Relaxed structures: Cd(0001) on PbF2(111) (fluorite structure)

The metal film is strained to fit the substrate, and the learned potential PET-MAD placed it. DFT then relaxed the substrate's upper half and the film's two nearest planes, with the rest of the film rigid.

The interface (52 Cd, 42 F and 21 Pb atoms), relaxed in r2SCAN+rVV10:
115
Lattice="-10.4134 3.6073 0 -8.3307 -7.2146 0 0 0 30.4088" pbc="T T F"
F -12.498 -4.811 5.5
F -8.332 -4.811 5.5
F -14.58 -1.204 5.5
F -10.415 -1.204 5.5
F -6.25 -1.204 5.5
F -2.084 -1.204 5.5
F -8.332 2.404 5.5
Pb -10.418 -6.015 6.155
Pb -16.666 -2.408 6.155
Pb -12.5 -2.408 6.155
Pb -8.335 -2.408 6.155
Pb -4.17 -2.408 6.155
Pb -10.418 1.2 6.155
Pb -6.252 1.2 6.155
F -14.58 -3.608 7.05
F -10.415 -3.609 7.05
F -6.249 -3.608 7.05
F -12.497 -0.001 7.05
F -8.332 -0.001 7.05
F -4.167 -0.001 7.05
F -0.001 -0.001 7.05
F -10.415 -6.014 8.611
F -16.663 -2.406 8.611
F -12.498 -2.406 8.611
F -8.333 -2.406 8.611
F -4.167 -2.406 8.611
F -10.415 1.201 8.611
F -6.25 1.201 8.611
Pb -14.579 -3.607 9.525
Pb -10.413 -3.607 9.525
Pb -6.248 -3.607 9.525
Pb -12.496 0 9.525
Pb -8.331 0 9.525
Pb -4.165 0 9.525
Pb 0 0 9.525
F -12.496 -4.816 10.424
F -8.333 -4.82 10.429
F -14.593 -1.198 10.426
F -10.416 -1.201 10.358
F -6.242 -1.2 10.42
F -2.088 -1.196 10.417
F -8.322 2.41 10.424
F -14.55 -3.597 12.04
F -10.419 -3.577 12.025
F -6.271 -3.579 12.046
F -12.488 0 12.015
F -8.341 -0.018 12.019
F -10.416 3.594 12.037
F -4.175 0.001 12.05
Pb -10.419 -1.197 12.85
Pb -12.5 -4.81 12.925
Pb -8.333 -4.834 12.922
Pb -14.598 -1.184 12.921
Pb -6.234 -1.195 12.921
Pb -2.092 -1.186 12.915
Pb -8.307 2.419 12.914
F -10.419 -6.006 13.511
F -16.663 -2.408 13.456
F -4.151 -2.388 13.54
F -6.245 1.195 13.538
F -12.477 -2.363 13.672
F -8.399 -2.373 13.704
F -10.397 1.177 13.66
Cd -8.968 -2.114 16.048
Cd -12.048 -1.839 16.122
Cd -10.294 0.677 16.098
Cd -7.25 0.409 16.322
Cd -13.338 0.94 16.312
Cd -10.753 -4.591 16.37
Cd -13.813 -4.319 16.435
Cd -16.866 -4.039 16.435
Cd -5.956 -2.372 16.45
Cd -1.159 -0.16 16.414
Cd -4.197 0.126 16.428
Cd -7.716 -4.872 16.47
Cd -15.085 -1.551 16.455
Cd -7.593 -3.086 19.048
Cd -10.608 -2.807 19.015
Cd -13.622 -2.546 19.05
Cd -8.868 -0.346 19.002
Cd -11.874 -0.065 19.015
Cd -10.135 2.406 19.045
Cd -9.339 -5.603 19.069
Cd -12.365 -5.324 19.081
Cd -4.504 -3.38 19.064
Cd -16.695 -2.283 19.07
Cd -2.753 -0.903 19.073
Cd -5.817 -0.607 19.074
Cd -7.089 2.144 19.065
Cd -7.726 -4.866 21.656
Cd -10.77 -4.588 21.656
Cd -13.813 -4.311 21.656
Cd -16.857 -4.033 21.656
Cd -5.963 -2.368 21.656
Cd -9.007 -2.091 21.656
Cd -12.051 -1.814 21.656
Cd -15.095 -1.536 21.656
Cd -1.157 -0.149 21.656
Cd -4.201 0.129 21.656
Cd -7.245 0.406 21.656
Cd -10.289 0.684 21.656
Cd -13.333 0.961 21.656
Cd -9.328 -5.606 24.441
Cd -12.372 -5.328 24.441
Cd -4.522 -3.386 24.441
Cd -7.565 -3.108 24.441
Cd -10.609 -2.831 24.441
Cd -13.653 -2.554 24.441
Cd -16.697 -2.276 24.441
Cd -2.759 -0.889 24.441
Cd -5.803 -0.611 24.441
Cd -8.847 -0.334 24.441
Cd -11.891 -0.056 24.441
Cd -7.085 2.164 24.441
Cd -10.129 2.441 24.441

The substrate's slab alone (42 F and 21 Pb atoms), relaxed in r2SCAN+rVV10:
63
Lattice="-10.4134 3.6073 0 -8.3307 -7.2146 0 0 0 30.4088" pbc="T T F"
F -12.498 -4.811 5.5
F -8.332 -4.811 5.5
F -14.58 -1.204 5.5
F -10.415 -1.204 5.5
F -6.25 -1.204 5.5
F -2.084 -1.204 5.5
F -8.332 2.404 5.5
Pb -10.418 -6.015 6.155
Pb -16.666 -2.408 6.155
Pb -12.5 -2.408 6.155
Pb -8.335 -2.408 6.155
Pb -4.17 -2.408 6.155
Pb -10.418 1.2 6.155
Pb -6.252 1.2 6.155
F -14.58 -3.608 7.05
F -10.415 -3.609 7.05
F -6.249 -3.608 7.05
F -12.497 -0.001 7.05
F -8.332 -0.001 7.05
F -4.167 -0.001 7.05
F -0.001 -0.001 7.05
F -10.415 -6.014 8.611
F -16.663 -2.406 8.611
F -12.498 -2.406 8.611
F -8.333 -2.406 8.611
F -4.167 -2.406 8.611
F -10.415 1.201 8.611
F -6.25 1.201 8.611
Pb -14.579 -3.607 9.525
Pb -10.413 -3.607 9.525
Pb -6.248 -3.607 9.525
Pb -12.496 0 9.525
Pb -8.331 0 9.525
Pb -4.165 0 9.525
Pb 0 0 9.525
F -12.498 -4.811 10.438
F -8.333 -4.811 10.438
F -14.581 -1.204 10.438
F -10.415 -1.204 10.438
F -6.25 -1.204 10.438
F -2.085 -1.204 10.438
F -8.333 2.403 10.438
F -14.582 -3.61 11.998
F -10.416 -3.61 11.998
F -6.251 -3.61 11.998
F -12.499 -0.003 11.998
F -8.333 -0.003 11.998
F -4.168 -0.003 11.998
F -0.003 -0.003 11.998
Pb -12.5 -4.812 12.892
Pb -8.335 -4.812 12.892
Pb -14.583 -1.204 12.892
Pb -10.417 -1.204 12.892
Pb -6.252 -1.204 12.892
Pb -2.087 -1.204 12.892
Pb -8.335 2.403 12.892
F -10.417 -6.015 13.55
F -16.665 -2.408 13.55
F -12.499 -2.408 13.55
F -8.334 -2.408 13.55
F -4.169 -2.408 13.55
F -10.417 1.199 13.55
F -6.251 1.199 13.55

The strained film alone (52 Cd atoms), relaxed in r2SCAN+rVV10:
52
Lattice="-10.4134 3.6073 0 -8.3307 -7.2146 0 0 0 30.4088" pbc="T T F"
Cd -7.734 -4.863 16.074
Cd -10.778 -4.585 16.074
Cd -13.822 -4.308 16.074
Cd -16.866 -4.03 16.074
Cd -5.972 -2.366 16.074
Cd -9.016 -2.088 16.074
Cd -12.059 -1.811 16.074
Cd -15.103 -1.533 16.074
Cd -1.165 -0.146 16.074
Cd -4.209 0.132 16.074
Cd -7.253 0.409 16.074
Cd -10.297 0.687 16.074
Cd -13.341 0.964 16.074
Cd -9.335 -5.602 18.76
Cd -12.379 -5.325 18.76
Cd -4.529 -3.382 18.76
Cd -7.573 -3.105 18.76
Cd -10.617 -2.827 18.76
Cd -13.661 -2.55 18.76
Cd -16.705 -2.273 18.76
Cd -2.767 -0.885 18.76
Cd -5.811 -0.608 18.76
Cd -8.855 -0.33 18.76
Cd -11.899 -0.053 18.76
Cd -7.092 2.167 18.76
Cd -10.136 2.445 18.76
Cd -7.732 -4.863 21.36
Cd -10.776 -4.585 21.36
Cd -13.82 -4.308 21.36
Cd -16.864 -4.03 21.36
Cd -5.97 -2.365 21.36
Cd -9.014 -2.088 21.36
Cd -12.058 -1.81 21.36
Cd -15.101 -1.533 21.36
Cd -1.164 -0.145 21.36
Cd -4.207 0.132 21.36
Cd -7.251 0.41 21.36
Cd -10.295 0.687 21.36
Cd -13.339 0.965 21.36
Cd -9.334 -5.603 24.146
Cd -12.378 -5.325 24.146
Cd -4.528 -3.383 24.146
Cd -7.572 -3.105 24.146
Cd -10.616 -2.828 24.146
Cd -13.66 -2.55 24.146
Cd -16.703 -2.273 24.146
Cd -2.766 -0.885 24.146
Cd -5.81 -0.608 24.146
Cd -8.853 -0.33 24.146
Cd -11.897 -0.053 24.146
Cd -7.091 2.167 24.146
Cd -10.135 2.445 24.146
